Relaxed point defects in Hf3ZrO8 (P-1)

Each is one defect in a periodic cell, named by the atoms that it adds and removes. Nearby atoms may have rearranged, and its site needn't be the most stable one. Unless it was free, the lattice is the bulk crystal's, which may come from another functional.

One interstitial Ag atom (AgHf6O16Zr2, net moment 1 μB), relaxed in r2SCAN with the lattice free:
25
Lattice="5.2551 0.1218 0.0388 -10.612 -0.4531 -10.6032 11.6672 5.7909 10.7103" pbc="T T T"
O -5.484 0.007 -6.703
Ag -1.514 2.04 -5.575
Hf -4.019 0.935 -5.424
O -2.335 0.557 -4.135
O 0.902 2.578 -3.798
O -1.564 3.415 -3.374
Zr -0.839 1.525 -2.818
Hf 1.946 3.739 -2.269
O 2.688 1.897 -1.592
O -0.189 0.026 -1.34
O 0.309 2.716 -1.239
O 3.223 4.518 -0.793
Hf 1.404 1.045 -0.256
Hf 4.95 4.213 0.295
O 3.109 0.753 0.886
O 5.94 2.504 1.277
O 6.512 5.213 1.449
O 3.717 3.491 1.793
Hf 4.327 1.543 2.235
Zr 7.334 4.072 3.027
O 7.81 1.974 3.395
O 5.895 3.233 4.232
O 8.565 4.855 4.528
Hf 10.323 4.66 5.785
O 11.896 5.64 6.808
